Relaxed structures from a DFT study of these cases:
- pseudomorphic V on Ru(0001)
- V (Im-3m)

They can include metastable forms and reference structures, such as a clean host or a free molecule. Learned potentials proposed many of the starting structures, and made any amorphous part.

Whole layers (Ru8V, net moment 1.9 μB), relaxed in r2SCAN+rVV10 with the first 2 atoms held:
9
Lattice="2.6966 0 0 1.3483 2.3353 0 0 0 36.9" pbc="T T F"
Ru 0 0 2
Ru 2.697 1.557 4.127
Ru 2.697 0.001 6.24
Ru 2.697 1.558 8.38
Ru 2.697 0.001 10.517
Ru 2.697 1.559 12.634
Ru 2.697 0.002 14.742
Ru 2.697 1.56 16.925
V 2.697 0.002 18.954

Whole layers (Ru8V, net moment 1.8 μB), relaxed in r2SCAN+rVV10 with the first 2 atoms held:
9
Lattice="2.6966 0 0 1.3483 2.3353 0 0 0 36.9" pbc="T T F"
Ru 0 0 2
Ru 2.697 1.557 4.127
Ru 0 0 6.241
Ru 2.697 1.556 8.374
Ru 1.348 2.335 10.514
Ru 2.697 1.556 12.643
Ru 1.348 2.335 14.723
Ru 2.697 1.554 16.935
V 1.348 0.781 18.997

Whole layers (Ru8V, net moment 1.1 μB), relaxed in PBEsol with the first 2 atoms held:
9
Lattice="2.6911 0 0 1.3456 2.3306 0 0 0 36.8247" pbc="T T F"
Ru 0 0 1.996
Ru 2.691 1.554 4.118
Ru 0 0 6.228
Ru 2.691 1.555 8.364
Ru 2.691 0.002 10.497
Ru 2.691 1.556 12.615
Ru 2.691 0.003 14.721
Ru 2.691 1.557 16.874
V 2.691 0.002 18.949

Whole layers (Ru8V, net moment 1.1 μB), relaxed in rev-vdW-DF2 with the first 2 atoms held:
9
Lattice="2.7103 0 0 1.3552 2.3472 0 0 0 37.0874" pbc="T T F"
Ru 0 0 2.01
Ru 2.71 1.565 4.148
Ru 1.355 2.346 6.272
Ru 2.71 1.562 8.422
Ru 1.355 2.343 10.57
Ru 2.71 1.559 12.702
Ru 1.355 2.341 14.821
Ru 2.71 1.556 16.995
V 1.355 2.339 19.074

Whole layers (Ru8V, net moment 1.3 μB), relaxed in RPBE with the first 2 atoms held:
9
Lattice="2.7344 0 0 1.3672 2.3681 0 0 0 37.4173" pbc="T T F"
Ru 0 0 2.028
Ru 2.734 1.579 4.184
Ru 0 0 6.326
Ru 2.734 1.579 8.494
Ru 0 0 10.661
Ru 2.734 1.579 12.81
Ru 0 0 14.945
Ru 2.734 1.578 17.145
V 2.734 0.001 19.234

Whole layers (Ru8V2), relaxed in PBEsol with the first 2 atoms held:
10
Lattice="2.6911 0 0 1.3456 2.3306 0 0 0 36.8247" pbc="T T F"
Ru 0 0 1.996
Ru 2.691 1.554 4.118
Ru 1.346 2.33 6.23
Ru 2.691 1.553 8.366
Ru 1.346 2.33 10.492
Ru 2.691 1.554 12.617
Ru 2.691 0.009 14.732
Ru 2.691 1.563 16.864
V 1.345 2.034 18.981
V 2.691 2.079 20.958

Whole layers (Ru8V2), relaxed in rev-vdW-DF2 with the first 2 atoms held:
10
Lattice="2.7103 0 0 1.3552 2.3472 0 0 0 37.0874" pbc="T T F"
Ru 0 0 2.01
Ru 2.71 1.565 4.148
Ru 1.355 2.347 6.274
Ru 2.71 1.564 8.424
Ru 1.355 2.347 10.566
Ru 2.71 1.566 12.704
Ru 2.71 0.009 14.833
Ru 2.71 1.574 16.983
V 1.355 2.046 19.108
V 2.71 2.093 21.095

Whole layers (Ru8V2), relaxed in RPBE with the first 2 atoms held:
10
Lattice="2.7344 0 0 1.3672 2.3681 0 0 0 37.4173" pbc="T T F"
Ru 0 0 2.028
Ru 2.734 1.579 4.184
Ru 1.367 2.366 6.328
Ru 2.734 1.576 8.496
Ru 1.367 2.365 10.655
Ru 2.734 1.576 12.812
Ru 2.734 0.008 14.958
Ru 2.734 1.587 17.125
V 1.367 2.014 19.277
V 2.734 2.063 21.307

Whole layers (Ru8V2, net moment 1.7 μB), relaxed in r2SCAN+rVV10 with the first 2 atoms held:
10
Lattice="2.6966 0 0 1.3483 2.3353 0 0 0 36.9" pbc="T T F"
Ru 0 0 2
Ru 2.697 1.557 4.127
Ru 0 0 6.24
Ru 2.697 1.558 8.38
Ru 2.697 0.002 10.514
Ru 2.697 1.559 12.633
Ru 1.348 2.334 14.748
Ru 2.697 1.544 16.905
V 2.697 0.13 18.984
V 1.348 1.27 21.046

Whole layers (Ru8V2, net moment 1.6 μB), relaxed in r2SCAN+rVV10 with the first 2 atoms held:
10
Lattice="2.6966 0 0 1.3483 2.3353 0 0 0 36.9" pbc="T T F"
Ru 0 0 2
Ru 2.697 1.557 4.127
Ru 1.348 2.334 6.24
Ru 2.697 1.557 8.38
Ru 0 0 10.512
Ru 2.697 1.559 12.634
Ru 2.697 0.006 14.749
Ru 2.697 1.577 16.893
V 1.348 2.101 19
V 2.697 0.881 21.091

Whole layers (Ru8V2, net moment 1 μB), relaxed in r2SCAN+rVV10 with the first 2 atoms held:
10
Lattice="2.6966 0 0 1.3483 2.3353 0 0 0 36.9" pbc="T T F"
Ru 0 0 2
Ru 2.697 1.557 4.127
Ru 1.348 2.333 6.242
Ru 2.697 1.555 8.381
Ru 1.348 2.334 10.51
Ru 2.697 1.558 12.636
Ru 2.697 0.015 14.754
Ru 2.697 1.572 16.893
V 1.348 1.95 19.007
V 2.697 2.011 21.011

Whole layers (Ru8V2, net moment 1 μB), relaxed in r2SCAN+rVV10 with the first 2 atoms held:
10
Lattice="2.6966 0 0 1.3483 2.3353 0 0 0 36.9" pbc="T T F"
Ru 0 0 2
Ru 2.697 1.557 4.127
Ru 0.001 0.001 6.242
Ru 2.697 1.558 8.381
Ru 2.696 0.001 10.51
Ru 2.693 1.556 12.636
Ru 4.029 2.328 14.755
Ru 2.681 1.549 16.893
V 0.334 0.194 19.008
V 2.306 1.331 21.011

Whole layers (Ru8V2, net moment 1 μB), relaxed in r2SCAN+rVV10 with the first 2 atoms held:
10
Lattice="2.6966 0 0 1.3483 2.3353 0 0 0 36.9" pbc="T T F"
Ru 0 0 2
Ru 2.697 1.557 4.127
Ru 2.695 0.001 6.242
Ru 2.696 1.558 8.381
Ru 2.697 0.001 10.51
Ru 2.7 1.557 12.636
Ru 1.363 2.329 14.755
Ru 2.71 1.551 16.893
V 2.368 0.192 19.007
V 3.094 1.33 21.011

Whole layers (Ru8V3), relaxed in PBEsol with the first 2 atoms held:
11
Lattice="2.6911 0 0 1.3456 2.3306 0 0 0 36.8247" pbc="T T F"
Ru 0 0 1.996
Ru 2.691 1.554 4.118
Ru 1.346 2.329 6.23
Ru 2.691 1.553 8.367
Ru 0 0.001 10.493
Ru 2.691 1.557 12.616
Ru 2.691 0.016 14.732
Ru 2.691 1.573 16.869
V 1.346 1.812 18.976
V 2.691 1.869 21.044
V 1.346 1.874 23.039

Whole layers (Ru8V3), relaxed in rev-vdW-DF2 with the first 2 atoms held:
11
Lattice="2.7103 0 0 1.3552 2.3472 0 0 0 37.0874" pbc="T T F"
Ru 0 0 2.01
Ru 2.71 1.565 4.148
Ru 1.355 2.346 6.274
Ru 2.71 1.565 8.426
Ru 2.71 0.001 10.566
Ru 2.71 1.569 12.703
Ru 2.71 0.015 14.833
Ru 2.711 1.581 16.988
V 1.355 1.815 19.104
V 2.71 1.874 21.181
V 1.355 1.879 23.187

Whole layers (Ru8V3), relaxed in RPBE with the first 2 atoms held:
11
Lattice="2.7344 0 0 1.3672 2.3681 0 0 0 37.4173" pbc="T T F"
Ru 0 0 2.028
Ru 2.734 1.579 4.184
Ru 1.367 2.366 6.328
Ru 2.734 1.577 8.497
Ru 1.367 2.367 10.656
Ru 2.734 1.58 12.811
Ru 2.734 0.014 14.957
Ru 2.734 1.593 17.131
V 1.367 1.803 19.272
V 2.734 1.862 21.399
V 1.367 1.869 23.456

Whole layers (Ru8V3, net moment 2.1 μB), relaxed in r2SCAN+rVV10 with the first 2 atoms held:
11
Lattice="2.6966 0 0 1.3483 2.3353 0 0 0 36.9" pbc="T T F"
Ru 0 0 2
Ru 2.697 1.557 4.127
Ru 1.348 2.334 6.241
Ru 2.697 1.556 8.38
Ru 2.697 0.001 10.511
Ru 2.697 1.56 12.636
Ru 2.697 0.01 14.747
Ru 2.697 1.568 16.893
V 1.348 1.85 19.004
V 2.697 0.676 21.204
V 1.348 1.879 23.344

Whole layers (Ru8V3, net moment 1.4 μB), relaxed in r2SCAN+rVV10 with the first 2 atoms held:
11
Lattice="2.6966 0 0 1.3483 2.3353 0 0 0 36.9" pbc="T T F"
Ru 0 0 2
Ru 2.697 1.557 4.127
Ru 2.697 0.001 6.24
Ru 2.697 1.557 8.38
Ru 2.697 0.004 10.513
Ru 2.697 1.563 12.633
Ru 2.697 0.001 14.749
Ru 2.697 1.541 16.897
V 2.697 0.188 19.003
V 1.348 1.424 21.124
V 1.348 0.376 23.214

Whole layers (Ru8V3, net moment 1.7 μB), relaxed in r2SCAN+rVV10 with the first 2 atoms held:
11
Lattice="2.6966 0 0 1.3483 2.3353 0 0 0 36.9" pbc="T T F"
Ru 0 0 2
Ru 2.697 1.557 4.127
Ru 1.348 2.334 6.241
Ru 2.697 1.555 8.38
Ru 2.697 0.001 10.511
Ru 2.697 1.56 12.635
Ru 2.697 0.018 14.751
Ru 2.697 1.572 16.897
V 1.348 1.782 18.996
V 2.697 1.874 21.096
V 1.348 0.64 23.239

Whole layers (Ru8V3, net moment 1.1 μB), relaxed in r2SCAN+rVV10 with the first 2 atoms held:
11
Lattice="2.6966 0 0 1.3483 2.3353 0 0 0 36.9" pbc="T T F"
Ru 0 0 2
Ru 2.697 1.557 4.127
Ru 1.348 2.334 6.242
Ru 2.697 1.557 8.382
Ru 2.697 0.002 10.511
Ru 2.697 1.562 12.636
Ru 2.697 0.019 14.752
Ru 2.697 1.574 16.899
V 1.348 1.733 19.001
V 2.697 1.787 21.087
V 1.348 1.795 23.117

Whole layers (Ru8V3, net moment 0.8 μB), relaxed in r2SCAN+rVV10 with the first 2 atoms held:
11
Lattice="2.6966 0 0 1.3483 2.3353 0 0 0 36.9" pbc="T T F"
Ru 0 0 2
Ru 2.697 1.557 4.127
Ru 1.349 2.334 6.241
Ru 2.697 1.557 8.381
Ru 2.698 0.003 10.511
Ru 2.698 1.563 12.635
Ru 2.698 0.021 14.751
Ru 2.7 1.577 16.9
V 1.361 1.812 18.992
V 2.704 1.887 21.107
V 2.024 0.702 23.2

Whole layers (Ru8V3, net moment 0.8 μB), relaxed in r2SCAN+rVV10 with the first 2 atoms held:
11
Lattice="2.6966 0 0 1.3483 2.3353 0 0 0 36.9" pbc="T T F"
Ru 0 0 2
Ru 2.697 1.557 4.127
Ru 2.695 0.001 6.241
Ru 2.696 1.558 8.381
Ru 0.001 0 10.511
Ru 2.699 1.556 12.635
Ru 1.364 2.328 14.751
Ru 2.71 1.548 16.9
V 2.234 0.258 18.992
V 2.977 1.396 21.107
V 0.942 0.243 23.201

Whole layers (Ru8V, net moment 1 μB), relaxed in r2SCAN+rVV10 with the first 2 atoms held:
9
Lattice="2.6966 0 0 1.3483 2.3353 0 0 0 36.9" pbc="T T F"
Ru 0 0 2
Ru 2.697 1.557 4.127
Ru 0 0 6.239
Ru 2.697 1.558 8.383
Ru 2.697 0.001 10.516
Ru 2.697 1.558 12.626
Ru 2.697 0.001 14.75
V 2.697 1.559 16.898
Ru 2.697 0.002 18.816

Whole layers (Ru8V), relaxed in r2SCAN+rVV10 with the first 2 atoms held:
9
Lattice="2.6966 0 0 1.3483 2.3353 0 0 0 36.9" pbc="T T F"
Ru 0 0 2
Ru 2.697 1.557 4.127
Ru 1.348 2.335 6.242
Ru 2.697 1.556 8.384
Ru 1.348 2.334 10.51
Ru 2.697 1.556 12.624
Ru 1.348 2.334 14.769
V 2.697 1.555 16.879
Ru 1.348 0.776 18.802

Whole layers (Ru8V), relaxed in PBEsol with the first 2 atoms held:
9
Lattice="2.6911 0 0 1.3456 2.3306 0 0 0 36.8247" pbc="T T F"
Ru 0 0 1.996
Ru 2.691 1.554 4.118
Ru 0 0 6.23
Ru 2.691 1.554 8.369
Ru 0 0 10.498
Ru 2.691 1.554 12.609
Ru 0 0 14.731
V 2.691 1.556 16.882
Ru 2.691 0.002 18.814

Whole layers (Ru8V), relaxed in PBEsol with the first 2 atoms held:
9
Lattice="2.6911 0 0 1.3456 2.3306 0 0 0 36.8247" pbc="T T F"
Ru 0 0 1.996
Ru 2.691 1.554 4.118
Ru 0 0.001 6.229
Ru 2.691 1.554 8.371
Ru 2.691 0.006 10.496
Ru 2.691 1.569 12.605
Ru 2.692 0.015 14.745
V 2.693 1.328 16.854
Ru 2.693 0.094 18.805

Whole layers (Ru8V), relaxed in rev-vdW-DF2 with the first 2 atoms held:
9
Lattice="2.7103 0 0 1.3552 2.3472 0 0 0 37.0874" pbc="T T F"
Ru 0 0 2.01
Ru 2.71 1.565 4.148
Ru 0 0 6.273
Ru 2.71 1.565 8.428
Ru 2.71 0.001 10.57
Ru 2.71 1.566 12.695
Ru 2.71 0.001 14.836
V 2.71 1.568 16.991
Ru 2.71 0.003 18.931

Whole layers (Ru8V), relaxed in rev-vdW-DF2 with the first 2 atoms held:
9
Lattice="2.7103 0 0 1.3552 2.3472 0 0 0 37.0874" pbc="T T F"
Ru 0 0 2.01
Ru 2.71 1.565 4.148
Ru 0 0 6.273
Ru 2.71 1.565 8.43
Ru 2.71 0.005 10.569
Ru 2.709 1.578 12.691
Ru 2.709 0.012 14.851
V 2.709 1.328 16.964
Ru 2.709 0.088 18.924

Whole layers (Ru8V), relaxed in RPBE with the first 2 atoms held:
9
Lattice="2.7344 0 0 1.3672 2.3681 0 0 0 37.4173" pbc="T T F"
Ru 0 0 2.028
Ru 2.734 1.579 4.184
Ru 1.367 2.367 6.327
Ru 2.734 1.577 8.5
Ru 1.367 2.364 10.661
Ru 2.734 1.564 12.797
Ru 2.734 0.006 14.974
V 2.734 2.225 17.131
Ru 2.734 0.658 19.073

Whole layers (Ru8V), relaxed in r2SCAN+rVV10 with the first 2 atoms held:
9
Lattice="2.6966 0 0 1.3483 2.3353 0 0 0 36.9" pbc="T T F"
Ru 0 0 2
Ru 2.697 1.557 4.127
Ru 2.696 0.001 6.24
Ru 2.696 1.559 8.387
Ru 2.695 0.008 10.513
Ru 2.695 1.575 12.622
Ru 2.694 0.017 14.772
V 2.692 1.339 16.871
Ru 2.691 0.176 18.828

Whole layers (Ru8V), relaxed in r2SCAN+rVV10 with the first 2 atoms held:
9
Lattice="2.6966 0 0 1.3483 2.3353 0 0 0 36.9" pbc="T T F"
Ru 0 0 2
Ru 2.697 1.557 4.127
Ru 0 0 6.24
Ru 2.697 1.557 8.385
Ru 1.348 2.334 10.515
Ru 2.697 1.546 12.621
Ru 2.697 0.016 14.775
V 2.697 2.274 16.886
Ru 2.697 0.736 18.799
